Relaxed structures from a DFT study of an O vacancy in a stack of monoclinic ZrO2(010) between TiN(001) electrodes with 5.5 more O per nm²

They can include metastable forms and reference structures, such as a clean host or a free molecule. Learned potentials proposed many of the starting structures, and made any amorphous part.

A periodic cell (N60O123Ti60Zr56, net moment 1 μB), relaxed in r2SCAN:
299
Lattice="10.6607 0 0 3.6445 10.1684 0 0.5174 -0.2549 30.6042" pbc="T T T"
Ti 5.845 7.709 0.014
Ti 8.301 9.279 0
N 11.259 2.257 0.123
N 11.966 6.404 0.148
Ti 9.881 6.658 0.066
N 6.129 9.85 0.116
N 8.943 0.424 0.205
N 4.847 1.318 0.155
N 7.224 3.039 0.168
N 3.062 3.896 0.203
N 5.419 5.627 0.199
N 7.852 7.241 0.237
N 3.69 8.142 0.201
N 10.236 8.948 0.232
N 9.578 4.698 0.259
Ti 11.333 2.155 2.15
N 0.373 0.086 2.232
Ti 8.988 0.501 2.207
N 6.894 0.925 2.207
Ti 4.808 1.351 2.187
N 2.746 1.766 2.203
N 9.272 2.594 2.213
Ti 7.218 3.022 2.227
N 5.129 3.471 2.178
Ti 3.048 3.835 2.233
N 11.666 4.293 2.179
N 7.51 5.145 2.232
N 3.378 6.027 2.191
N 9.912 6.823 2.223
N 5.772 7.723 2.201
Ti 3.697 8.195 2.221
N 12.291 8.541 2.201
N 8.159 9.391 2.17
Ti 6.067 9.888 2.185
Ti 9.592 4.673 2.267
Ti 5.433 5.585 2.266
Ti 11.983 6.418 2.256
Ti 7.846 7.254 2.279
Ti 10.239 8.983 2.27
N 4.82 1.341 4.319
Ti 2.75 1.755 4.334
N 11.351 2.185 4.325
N 7.212 3.036 4.333
Ti 5.13 3.454 4.335
N 3.067 3.881 4.331
Ti 11.676 4.279 4.314
N 5.45 5.591 4.345
Ti 3.382 6.012 4.311
N 11.979 6.416 4.339
Ti 5.764 7.724 4.325
N 3.697 8.135 4.35
N 10.22 8.965 4.347
Ti 8.15 9.405 4.29
N 6.08 9.826 4.324
Ti 0.362 0.093 4.384
N 8.962 0.501 4.353
Ti 6.899 0.922 4.359
Ti 9.288 2.6 4.357
N 9.597 4.712 4.361
Ti 7.516 5.143 4.356
Ti 9.909 6.83 4.356
N 7.835 7.273 4.361
Ti 12.293 8.557 4.361
Ti 4.807 1.302 6.443
N 2.764 1.757 6.447
Ti 7.239 3.03 6.433
Ti 3.058 3.884 6.439
Ti 5.436 5.625 6.433
Ti 12.011 6.394 6.428
Ti 7.81 7.31 6.442
Ti 10.189 8.983 6.435
N 0.35 0.08 6.518
Ti 8.959 0.539 6.467
N 6.894 0.922 6.491
Ti 11.361 2.203 6.484
N 9.291 2.605 6.52
N 5.151 3.464 6.452
N 11.674 4.3 6.513
Ti 9.604 4.678 6.452
N 7.525 5.158 6.478
N 3.386 6.011 6.493
N 9.904 6.832 6.495
N 5.755 7.716 6.494
Ti 3.707 8.108 6.455
N 12.288 8.557 6.5
N 8.144 9.392 6.457
Ti 6.088 9.821 6.479
N 4.87 1.406 8.412
N 3.13 3.836 8.433
N 5.474 5.573 8.44
N 11.978 6.477 8.42
N 5.981 9.824 8.441
N 11.416 2.161 8.469
N 7.226 3.035 8.528
N 9.562 4.7 8.493
N 7.856 7.286 8.52
N 10.196 8.948 8.473
N 8.936 0.553 8.599
Ti 6.91 0.967 8.646
Ti 5.149 3.475 8.556
Ti 9.934 6.757 8.605
N 3.678 8.114 8.59
Ti 0.321 0.156 8.708
Ti 7.458 5.168 8.74
Ti 12.262 8.498 8.677
Ti 5.725 7.773 8.809
Ti 11.78 4.243 8.927
Ti 3.356 6.005 8.915
Ti 2.896 1.635 9.021
Ti 9.329 2.708 8.995
Ti 8.287 9.221 9.045
O 3.72 0.39 10.273
O 2.102 5.147 10.331
O 5.061 3.396 10.519
O 10.693 3.535 10.455
O 10.189 6.291 10.499
O 10.716 0.578 10.639
O 6.823 0.813 10.601
O 7.467 5.062 10.586
O 4.32 6.113 10.608
O 6.09 8.136 10.559
O 12.025 8.609 10.578
O 2.475 2.49 10.686
O 8.925 8.625 10.761
O 8.523 2.593 11.041
Zr 8.785 0.308 11.495
Zr 9.226 4.705 11.462
Zr 3.527 4.411 11.551
Zr 6.405 2.493 11.77
Zr 11.536 2.146 11.942
Zr 10.592 7.65 11.961
Zr 7.795 9.77 11.985
Zr 5.254 7.177 12.14
O 4.863 1.281 12.781
O 9.12 6.277 12.831
O 10.067 1.076 13.016
O 3.704 6.019 12.993
O 2.17 0.922 13.091
O 2.27 3.561 13.077
O 5.1 3.663 13.123
O 10.267 3.656 13.095
O 4.151 8.556 13.144
O 12.034 8.929 13.052
O 7.452 1.228 13.191
O 6.727 8.547 13.198
O 9.384 8.835 13.246
O 6.464 6.081 13.336
O 11.662 6.344 13.273
Zr 3.608 2.267 14.129
Zr 13.3 7.4 14.081
Zr 8.959 2.29 14.218
Zr 8.055 7.283 14.222
Zr 11.561 4.644 14.569
Zr 5.332 9.616 14.575
Zr 10.722 9.719 14.637
Zr 6.147 4.592 14.688
O 3.427 0.572 15.279
O 8.716 0.654 15.423
O 2.494 5.734 15.381
O 7.853 5.668 15.43
O 7.434 3.186 15.641
O 2.106 3.214 15.684
O 4.736 3.211 15.678
O 10.14 3.248 15.68
O 3.889 8.3 15.677
O 9.247 8.294 15.717
O 11.895 8.326 15.689
O 6.554 8.289 15.751
O 0.763 0.629 15.969
O 6.047 0.653 15.985
O 5.189 5.706 16.041
O 10.537 5.729 15.978
Zr 3.492 4.61 16.769
Zr 8.898 4.591 16.802
Zr 8.007 9.672 16.77
Zr 13.368 9.671 16.779
Zr 6.161 2.309 17.218
Zr 11.522 2.31 17.202
Zr 5.305 7.412 17.239
Zr 10.653 7.404 17.214
O 4.453 1.229 17.915
O 9.812 1.233 17.927
O 3.594 6.318 17.94
O 8.958 6.307 17.942
O 7.612 3.686 18.243
O 2.276 3.695 18.259
O 4.945 3.702 18.325
O 10.288 3.703 18.324
O 4.097 8.799 18.335
O 6.763 8.784 18.276
O 9.428 8.793 18.33
O 12.095 8.778 18.251
O 1.801 1.22 18.65
O 7.116 1.224 18.653
O 6.268 6.309 18.666
O 11.597 6.307 18.666
Zr 3.511 2.31 19.384
Zr 8.847 2.302 19.379
Zr 7.992 7.392 19.391
Zr 13.316 7.395 19.396
Zr 6.216 4.594 19.829
Zr 11.546 4.596 19.83
Zr 5.372 9.682 19.839
Zr 10.694 9.678 19.828
O 3.456 0.586 20.526
O 8.782 0.587 20.519
O 2.615 5.667 20.53
O 7.95 5.661 20.52
O 2.118 3.202 20.933
O 4.782 3.199 20.87
O 7.447 3.205 20.95
O 10.104 3.203 20.863
O 3.933 8.284 20.875
O 6.595 8.281 20.939
O 9.262 8.281 20.872
O 11.923 8.285 20.928
O 0.769 0.601 21.266
O 6.125 0.582 21.285
O 5.29 5.664 21.294
O 10.608 5.667 21.291
Zr 3.562 4.585 22.002
Zr 8.888 4.584 22.011
Zr 8.032 9.666 22
Zr 13.371 9.68 21.993
Zr 6.18 2.318 22.438
Zr 11.501 2.332 22.433
Zr 10.654 7.392 22.43
Zr 5.334 7.384 22.454
O 4.476 1.212 23.137
O 3.608 6.301 23.149
O 8.924 6.316 23.14
O 9.789 1.222 23.178
O 2.295 3.714 23.489
O 7.643 3.702 23.535
O 10.298 3.717 23.531
O 4.081 8.771 23.523
O 6.755 8.763 23.481
O 9.421 8.776 23.531
O 12.085 8.788 23.463
O 4.97 3.693 23.551
O 1.812 1.225 23.807
O 7.144 1.258 23.88
O 6.256 6.29 23.926
O 11.618 6.306 23.877
Zr 3.512 2.298 24.586
Zr 8.88 2.326 24.645
Zr 7.963 7.362 24.613
Zr 13.297 7.369 24.594
Zr 5.305 9.72 25.022
Zr 10.669 9.707 24.979
Zr 6.266 4.558 25.107
Zr 11.592 4.618 25.083
O 3.333 0.604 25.734
O 7.916 5.709 25.827
O 8.637 0.691 25.874
O 2.61 5.681 25.875
O 4.824 3.126 26.082
O 2.183 3.168 26.136
O 10.208 3.272 26.052
O 3.838 8.298 26.051
O 9.195 8.28 26.09
O 11.883 8.379 26.088
O 6.487 8.332 26.183
O 5.875 0.532 26.342
O 11.244 0.67 26.312
O 7.518 3.232 26.304
O 10.564 5.834 26.409
O 5.193 5.603 26.466
Zr 7.891 9.644 27.22
Zr 13.311 9.673 27.249
Zr 3.608 4.418 27.286
Zr 9.077 4.667 27.278
Zr 5.118 7.335 27.532
Zr 6.209 2.11 27.562
Zr 11.563 2.252 27.642
Zr 10.585 7.645 27.602
O 4.431 1.133 28.378
O 4.204 8.926 28.466
O 10.033 3.315 28.583
O 2.065 3.786 28.635
O 12.261 8.385 28.641
O 2.086 0.808 28.669
O 7.443 0.964 28.69
O 10.211 0.98 28.699
O 5.283 3.514 28.708
O 3.9 5.991 28.671
O 9.151 8.79 28.671
O 7.774 4.835 28.774
O 10.15 6.162 28.824
O 6.581 7.62 28.794
Ti 0.762 -0.111 29.969
Ti 3.359 1.236 30.057
Ti 9.805 2.402 30.264
Ti 7.4 0.768 30.488
Ti 12.305 4.014 30.535
Ti 7.967 4.89 30.536
Ti 5.526 3.339 30.584
Ti 3.897 5.897 30.583
Ti 12.686 8.304 30.559

A periodic cell (N60O123Ti60Zr56), relaxed in r2SCAN:
299
Lattice="10.6607 0 0 3.6445 10.1684 0 0.5174 -0.2549 30.6042" pbc="T T T"
Ti 5.901 7.73 0.007
N 11.308 2.283 0.137
Ti 9.946 6.674 0.064
N 6.191 9.867 0.117
N 8.998 0.434 0.207
N 4.902 1.343 0.161
N 7.284 3.057 0.175
N 3.115 3.917 0.222
N 5.474 5.645 0.204
N 12.026 6.419 0.166
N 7.91 7.262 0.239
N 3.752 8.152 0.2
N 10.293 8.966 0.237
N 9.642 4.714 0.274
N 0.438 0.108 2.233
Ti 9.05 0.524 2.208
N 6.956 0.945 2.211
Ti 4.871 1.376 2.197
N 2.807 1.789 2.216
Ti 11.396 2.179 2.151
N 9.335 2.613 2.235
Ti 7.286 3.039 2.234
N 5.191 3.491 2.191
N 11.729 4.31 2.209
N 7.574 5.164 2.234
N 3.439 6.044 2.206
N 9.976 6.843 2.232
N 5.837 7.742 2.199
Ti 3.761 8.21 2.22
N 12.353 8.558 2.204
N 8.223 9.414 2.174
Ti 6.132 9.91 2.193
Ti 3.102 3.86 2.252
Ti 9.66 4.682 2.28
Ti 5.494 5.603 2.274
Ti 12.051 6.434 2.268
Ti 7.909 7.275 2.282
Ti 10.303 9.008 2.274
N 9.031 0.515 4.348
N 4.885 1.366 4.331
N 11.42 2.203 4.344
N 7.276 3.057 4.333
N 5.522 5.611 4.344
Ti 3.456 6.032 4.349
N 12.047 6.436 4.345
Ti 5.835 7.748 4.329
N 3.767 8.16 4.337
N 10.289 8.987 4.348
Ti 8.219 9.433 4.293
N 6.15 9.85 4.323
Ti 0.436 0.116 4.373
Ti 6.963 0.945 4.366
Ti 2.816 1.781 4.35
Ti 9.357 2.612 4.404
Ti 5.192 3.474 4.351
N 3.138 3.902 4.358
Ti 11.74 4.295 4.368
N 9.665 4.735 4.368
Ti 7.588 5.162 4.353
Ti 9.981 6.854 4.372
N 7.907 7.295 4.355
Ti 12.36 8.575 4.361
Ti 7.276 3.063 6.43
Ti 5.543 5.63 6.42
Ti 12.076 6.433 6.43
Ti 7.9 7.337 6.428
Ti 3.784 8.17 6.432
Ti 10.257 9.01 6.435
N 0.429 0.103 6.503
Ti 9.038 0.512 6.462
N 6.961 0.944 6.496
Ti 4.874 1.335 6.453
N 2.834 1.793 6.498
Ti 11.453 2.195 6.513
N 9.359 2.618 6.534
N 5.209 3.493 6.483
Ti 3.133 3.891 6.457
N 11.746 4.315 6.525
Ti 9.669 4.715 6.453
N 7.606 5.177 6.483
N 3.47 6.038 6.487
N 9.986 6.855 6.499
N 5.841 7.74 6.472
N 12.359 8.567 6.503
N 8.219 9.421 6.461
Ti 6.168 9.857 6.465
N 6.07 9.836 8.435
N 4.937 1.418 8.45
N 7.276 3.062 8.503
N 5.569 5.619 8.461
N 12.102 6.434 8.498
N 7.942 7.324 8.516
N 3.761 8.174 8.541
N 10.271 8.986 8.483
N 9.016 0.513 8.579
Ti 6.965 0.992 8.633
N 11.465 2.193 8.553
Ti 5.224 3.516 8.616
N 3.15 3.946 8.584
N 9.671 4.701 8.565
Ti 9.995 6.822 8.581
Ti 9.345 2.649 8.692
Ti 7.555 5.176 8.743
Ti 3.493 6.095 8.658
Ti 5.86 7.775 8.72
Ti 12.337 8.531 8.697
Ti 0.399 0.099 8.787
Ti 11.798 4.307 8.768
Ti 2.949 1.629 9.034
Ti 8.346 9.296 9.04
O 3.743 0.355 10.278
O 5.104 3.469 10.55
O 7.64 4.99 10.535
O 3.836 6.043 10.506
O 10.224 6.467 10.455
O 6.011 7.932 10.511
O 7.08 1.102 10.595
O 12.062 8.637 10.577
O 10.876 0.357 10.652
O 9.466 2.625 10.687
O 11.636 4.252 10.683
O 2.618 2.382 10.768
O 8.973 8.762 10.789
Zr 9.457 4.761 11.323
Zr 8.859 0.292 11.475
Zr 3.349 4.291 11.463
Zr 11.461 2.215 11.786
Zr 6.225 2.458 11.978
Zr 10.526 7.725 11.988
Zr 7.722 9.78 12.04
Zr 5.07 7.132 12.097
O 9.023 6.311 12.708
O 4.836 1.25 12.893
O 3.507 6.015 12.877
O 10.046 1.149 12.966
O 10.221 3.708 13.03
O 12.003 8.886 13.046
O 2.098 0.919 13.06
O 7.454 1.072 13.117
O 2.125 3.535 13.059
O 7.488 3.597 13.085
O 4.761 3.692 13.081
O 4.059 8.534 13.115
O 6.622 8.518 13.134
O 6.271 6.107 13.341
O 11.524 6.346 13.305
O 9.287 8.843 13.278
Zr 8.849 2.35 14.139
Zr 13.215 7.369 14.073
Zr 3.428 2.282 14.151
Zr 7.965 7.24 14.165
Zr 11.479 4.625 14.54
Zr 5.262 9.598 14.537
Zr 6.124 4.51 14.599
Zr 10.687 9.714 14.636
O 3.352 0.535 15.257
O 7.827 5.605 15.338
O 2.454 5.687 15.342
O 8.669 0.657 15.381
O 4.71 3.17 15.638
O 10.084 3.231 15.621
O 3.827 8.28 15.649
O 2.066 3.176 15.664
O 7.391 3.155 15.723
O 9.174 8.24 15.706
O 6.49 8.258 15.707
O 11.837 8.311 15.685
O 0.713 0.605 15.959
O 6.001 0.614 15.991
O 5.182 5.656 16.026
O 10.497 5.693 16.001
Zr 3.474 4.593 16.733
Zr 7.949 9.641 16.732
Zr 13.309 9.67 16.742
Zr 8.836 4.564 16.781
Zr 6.113 2.289 17.213
Zr 11.466 2.289 17.182
Zr 5.256 7.376 17.196
Zr 10.586 7.385 17.194
O 4.388 1.208 17.89
O 9.758 1.223 17.907
O 3.535 6.301 17.897
O 8.877 6.291 17.911
O 2.233 3.68 18.232
O 6.711 8.762 18.247
O 12.046 8.769 18.236
O 4.901 3.684 18.312
O 7.569 3.68 18.272
O 10.242 3.687 18.299
O 4.049 8.778 18.313
O 9.375 8.774 18.326
O 1.743 1.212 18.643
O 7.069 1.211 18.657
O 6.206 6.3 18.67
O 11.539 6.304 18.669
Zr 3.47 2.295 19.358
Zr 8.808 2.29 19.369
Zr 7.945 7.38 19.372
Zr 13.277 7.386 19.365
Zr 6.186 4.577 19.811
Zr 11.516 4.581 19.801
Zr 5.333 9.659 19.807
Zr 10.66 9.655 19.808
O 3.426 0.567 20.503
O 8.754 0.571 20.508
O 7.922 5.65 20.509
O 2.596 5.651 20.501
O 10.079 3.191 20.847
O 2.09 3.192 20.92
O 4.754 3.183 20.857
O 3.903 8.269 20.858
O 6.563 8.27 20.926
O 9.231 8.264 20.865
O 11.896 8.27 20.918
O 7.422 3.193 20.954
O 0.749 0.582 21.258
O 6.101 0.565 21.281
O 5.269 5.647 21.298
O 10.592 5.649 21.288
Zr 3.538 4.578 21.978
Zr 8.866 4.576 21.992
Zr 8.006 9.658 21.976
Zr 13.348 9.669 21.969
Zr 6.158 2.305 22.425
Zr 11.484 2.319 22.414
Zr 5.312 7.373 22.438
Zr 10.634 7.379 22.415
O 4.453 1.202 23.127
O 3.584 6.294 23.137
O 8.906 6.306 23.13
O 9.772 1.213 23.164
O 2.282 3.706 23.48
O 4.956 3.682 23.548
O 7.631 3.696 23.534
O 10.287 3.706 23.52
O 4.067 8.763 23.519
O 6.739 8.756 23.47
O 9.406 8.766 23.528
O 12.07 8.781 23.454
O 1.799 1.222 23.807
O 7.128 1.253 23.878
O 6.241 6.286 23.921
O 11.605 6.305 23.877
Zr 3.507 2.292 24.575
Zr 8.875 2.317 24.627
Zr 7.955 7.358 24.599
Zr 13.291 7.372 24.582
Zr 5.305 9.713 25.006
Zr 10.664 9.697 24.961
Zr 6.263 4.553 25.09
Zr 11.586 4.609 25.063
O 3.335 0.598 25.737
O 7.914 5.703 25.814
O 8.639 0.687 25.865
O 2.608 5.68 25.871
O 10.21 3.257 26.041
O 4.825 3.128 26.083
O 2.187 3.173 26.131
O 3.84 8.295 26.052
O 9.191 8.266 26.09
O 11.887 8.379 26.083
O 6.49 8.328 26.172
O 5.879 0.518 26.34
O 11.255 0.666 26.315
O 7.523 3.233 26.306
O 10.559 5.82 26.408
O 5.199 5.61 26.462
Zr 7.896 9.629 27.217
Zr 13.319 9.682 27.242
Zr 3.615 4.435 27.258
Zr 9.073 4.651 27.253
Zr 5.136 7.346 27.528
Zr 6.223 2.095 27.552
Zr 11.584 2.251 27.63
Zr 10.601 7.643 27.591
O 4.456 1.124 28.383
O 4.217 8.933 28.468
O 10.074 3.335 28.582
O 2.106 3.787 28.641
O 12.284 8.39 28.638
O 2.109 0.821 28.675
O 7.476 0.979 28.689
O 10.238 0.994 28.699
O 5.334 3.507 28.721
O 3.932 5.992 28.675
O 9.189 8.798 28.67
O 7.825 4.867 28.785
O 10.223 6.175 28.842
O 6.613 7.655 28.78
Ti 0.799 -0.095 29.958
Ti 3.413 1.243 30.058
Ti 9.851 2.434 30.262
Ti 7.453 0.787 30.489
Ti 12.364 4.025 30.515
Ti 8.024 4.914 30.548
Ti 12.736 8.32 30.546
Ti 5.583 3.351 30.578
Ti 3.958 5.912 30.577
Ti 8.876 9.039 30.601

A periodic cell (N60O123Ti60Zr56), relaxed in HSE06:
299
Lattice="10.6607 0 0 3.6445 10.1684 0 0.5174 -0.2549 30.6042" pbc="T T T"
Ti 5.062 3.664 0.006
Ti 3.441 6.209 0.003
Ti 5.892 7.74 0.044
Ti 8.371 9.253 0.019
Ti 9.944 6.702 0.101
N 6.246 9.869 0.118
N 8.988 0.425 0.212
N 4.919 1.359 0.181
N 11.219 2.381 0.172
N 7.27 3.099 0.203
N 3.105 3.968 0.244
N 5.458 5.672 0.219
N 12.034 6.438 0.198
N 3.746 8.165 0.221
N 9.614 4.75 0.298
N 7.916 7.284 0.257
N 10.297 8.977 0.252
Ti 11.364 2.205 2.133
N 0.438 0.137 2.248
Ti 9.043 0.55 2.207
N 6.951 0.977 2.214
Ti 4.88 1.389 2.215
N 2.8 1.81 2.215
N 5.179 3.521 2.195
N 11.721 4.339 2.225
N 7.559 5.2 2.248
N 3.437 6.078 2.215
N 5.834 7.768 2.206
Ti 3.75 8.261 2.231
N 12.353 8.584 2.212
N 8.224 9.434 2.174
Ti 6.135 9.964 2.228
N 9.318 2.648 2.255
Ti 7.282 3.056 2.272
Ti 3.071 3.858 2.291
Ti 9.672 4.71 2.336
Ti 5.469 5.63 2.316
Ti 12.055 6.468 2.299
N 9.972 6.87 2.253
Ti 7.917 7.313 2.326
Ti 10.307 9.045 2.309
N 9.025 0.544 4.339
N 4.876 1.395 4.335
N 11.416 2.229 4.342
N 7.269 3.089 4.333
Ti 5.19 3.504 4.35
Ti 3.456 6.067 4.35
N 12.044 6.455 4.343
Ti 5.832 7.769 4.329
N 3.763 8.19 4.332
Ti 8.219 9.453 4.29
N 6.144 9.872 4.324
Ti 0.421 0.145 4.379
Ti 6.967 0.975 4.378
Ti 2.81 1.803 4.352
Ti 9.344 2.64 4.417
N 3.135 3.929 4.356
Ti 11.734 4.306 4.38
N 9.66 4.762 4.369
Ti 7.578 5.191 4.355
N 5.517 5.638 4.354
Ti 9.979 6.876 4.385
N 7.906 7.319 4.37
Ti 12.361 8.607 4.372
N 10.289 9.009 4.355
Ti 9.023 0.532 6.439
Ti 7.253 3.088 6.404
Ti 3.128 3.905 6.421
Ti 9.685 4.737 6.414
Ti 5.527 5.668 6.398
Ti 12.094 6.464 6.402
Ti 7.895 7.374 6.417
Ti 3.79 8.191 6.411
Ti 10.236 9.034 6.418
N 0.415 0.135 6.498
N 6.952 0.975 6.505
Ti 4.864 1.349 6.454
N 2.827 1.814 6.488
Ti 11.46 2.215 6.511
N 9.355 2.637 6.531
N 5.206 3.523 6.482
N 11.75 4.33 6.527
N 7.604 5.196 6.484
N 3.47 6.07 6.486
N 9.993 6.87 6.5
N 5.835 7.774 6.48
N 12.358 8.595 6.507
N 8.213 9.447 6.465
Ti 6.177 9.884 6.452
N 4.922 1.482 8.434
N 6.031 9.878 8.431
N 11.448 2.227 8.515
N 7.266 3.092 8.487
N 5.561 5.647 8.451
N 12.101 6.447 8.48
N 7.954 7.342 8.514
N 3.756 8.201 8.529
N 10.275 8.993 8.474
N 8.999 0.548 8.556
Ti 6.985 1.068 8.611
Ti 5.209 3.564 8.607
N 3.151 3.974 8.574
N 9.686 4.722 8.551
Ti 10.04 6.761 8.559
Ti 9.346 2.69 8.66
Ti 11.833 4.301 8.731
Ti 7.552 5.186 8.719
Ti 3.493 6.121 8.651
Ti 5.824 7.797 8.713
Ti 12.334 8.546 8.674
Ti 0.365 0.119 8.755
Ti 2.998 1.558 9.041
Ti 8.425 9.207 9.041
O 3.815 0.293 10.246
O 5.09 3.479 10.547
O 7.679 5.01 10.501
O 3.807 6.033 10.493
O 10.266 6.459 10.45
O 5.97 7.915 10.494
O 10.843 0.383 10.617
O 7.084 1.141 10.579
O 9.494 2.673 10.644
O 12.058 8.662 10.553
O 2.614 2.319 10.746
O 11.696 4.243 10.662
O 9.01 8.713 10.796
Zr 9.483 4.765 11.285
Zr 8.835 0.299 11.449
Zr 3.315 4.277 11.43
Zr 11.453 2.208 11.765
Zr 6.189 2.446 11.983
Zr 10.545 7.703 11.992
Zr 7.756 9.738 12.021
Zr 5.067 7.109 12.098
O 9.038 6.308 12.698
O 4.803 1.228 12.868
O 10.007 1.17 12.916
O 3.508 6.004 12.86
O 2.122 3.519 13.039
O 10.214 3.71 13.011
O 12.008 8.862 13.039
O 2.058 0.922 13.096
O 7.434 1.051 13.107
O 7.45 3.56 13.098
O 4.747 3.662 13.085
O 4.08 8.498 13.139
O 6.64 8.507 13.122
O 6.27 6.096 13.346
O 11.536 6.331 13.315
O 9.301 8.825 13.275
Zr 3.411 2.263 14.141
Zr 8.834 2.336 14.124
Zr 13.222 7.344 14.075
Zr 7.971 7.211 14.153
Zr 11.475 4.607 14.529
Zr 5.279 9.58 14.545
Zr 6.116 4.493 14.598
Zr 10.698 9.698 14.629
O 3.355 0.52 15.26
O 7.826 5.584 15.329
O 2.453 5.664 15.336
O 8.675 0.64 15.362
O 4.699 3.16 15.638
O 10.071 3.219 15.603
O 7.38 3.148 15.727
O 2.054 3.165 15.654
O 6.492 8.246 15.71
O 9.173 8.221 15.702
O 3.827 8.269 15.658
O 11.838 8.304 15.685
O 0.709 0.583 15.96
O 6.006 0.589 15.99
O 5.175 5.638 16.027
O 10.494 5.669 15.997
Zr 3.475 4.578 16.727
Zr 7.958 9.622 16.725
Zr 13.314 9.655 16.735
Zr 8.837 4.547 16.773
Zr 6.112 2.264 17.21
Zr 11.466 2.264 17.175
Zr 5.257 7.353 17.196
Zr 10.585 7.36 17.188
O 4.402 1.181 17.894
O 9.767 1.201 17.904
O 3.549 6.276 17.903
O 8.89 6.265 17.913
O 2.242 3.649 18.224
O 6.723 8.732 18.245
O 12.055 8.739 18.232
O 4.91 3.649 18.315
O 7.578 3.651 18.272
O 10.249 3.655 18.29
O 4.058 8.747 18.313
O 9.387 8.739 18.324
O 1.754 1.19 18.632
O 7.082 1.187 18.648
O 6.22 6.276 18.663
O 11.553 6.279 18.657
Zr 3.47 2.268 19.35
Zr 8.807 2.264 19.359
Zr 7.946 7.353 19.365
Zr 13.276 7.361 19.356
Zr 6.187 4.559 19.809
Zr 11.517 4.564 19.793
Zr 5.338 9.643 19.801
Zr 10.663 9.638 19.802
O 3.416 0.551 20.505
O 8.745 0.551 20.509
O 2.579 5.634 20.507
O 7.909 5.631 20.515
O 10.071 3.179 20.839
O 2.081 3.181 20.915
O 4.744 3.174 20.857
O 3.897 8.258 20.853
O 6.557 8.26 20.923
O 9.226 8.252 20.86
O 11.89 8.258 20.912
O 7.413 3.181 20.953
O 0.742 0.564 21.246
O 6.087 0.549 21.266
O 5.253 5.63 21.285
O 10.579 5.628 21.273
Zr 3.533 4.56 21.97
Zr 8.865 4.552 21.981
Zr 8.011 9.643 21.968
Zr 13.355 9.651 21.958
Zr 6.15 2.278 22.422
Zr 11.486 2.293 22.409
Zr 5.31 7.35 22.43
Zr 10.637 7.35 22.404
O 4.458 1.181 23.127
O 3.593 6.269 23.137
O 8.92 6.276 23.125
O 9.784 1.191 23.153
O 12.087 8.744 23.445
O 2.283 3.676 23.476
O 7.63 3.664 23.532
O 10.29 3.673 23.514
O 4.082 8.734 23.514
O 6.756 8.718 23.467
O 9.423 8.734 23.513
O 4.957 3.647 23.553
O 1.807 1.198 23.801
O 7.139 1.219 23.857
O 6.25 6.261 23.907
O 11.606 6.283 23.878
Zr 3.497 2.27 24.573
Zr 8.871 2.284 24.605
Zr 7.964 7.321 24.577
Zr 13.298 7.344 24.573
Zr 10.688 9.666 24.946
Zr 5.329 9.692 25.005
Zr 6.249 4.54 25.085
Zr 11.566 4.593 25.067
O 3.35 0.574 25.727
O 8.657 0.653 25.835
O 7.898 5.675 25.799
O 2.587 5.663 25.87
O 10.18 3.228 26.033
O 3.863 8.265 26.041
O 4.792 3.125 26.095
O 2.162 3.167 26.136
O 9.224 8.23 26.062
O 11.904 8.354 26.077
O 6.517 8.31 26.184
O 5.909 0.492 26.331
O 11.289 0.639 26.314
O 7.491 3.217 26.318
O 10.532 5.769 26.436
O 5.19 5.595 26.462
Zr 9.029 4.604 27.235
Zr 7.964 9.575 27.164
Zr 13.35 9.65 27.202
Zr 3.59 4.448 27.26
Zr 5.15 7.322 27.544
Zr 6.172 2.086 27.555
Zr 11.566 2.247 27.634
Zr 10.628 7.62 27.605
O 4.449 1.033 28.384
O 4.237 8.932 28.461
O 10.21 0.956 28.643
O 10.07 3.341 28.594
O 2.095 3.802 28.645
O 12.291 8.421 28.638
O 7.428 1.048 28.729
O 3.94 5.99 28.683
O 9.2 8.75 28.653
O 2.056 0.914 28.756
O 5.31 3.47 28.751
O 7.878 4.904 28.814
O 6.583 7.62 28.822
O 10.328 6.208 28.901
Ti 0.712 -0.031 29.871
Ti 3.495 1.168 30.064
Ti 9.834 2.632 30.336
Ti 7.444 0.855 30.506
Ti 12.415 4.052 30.512
Ti 7.996 4.977 30.586
Ti 12.704 8.347 30.561
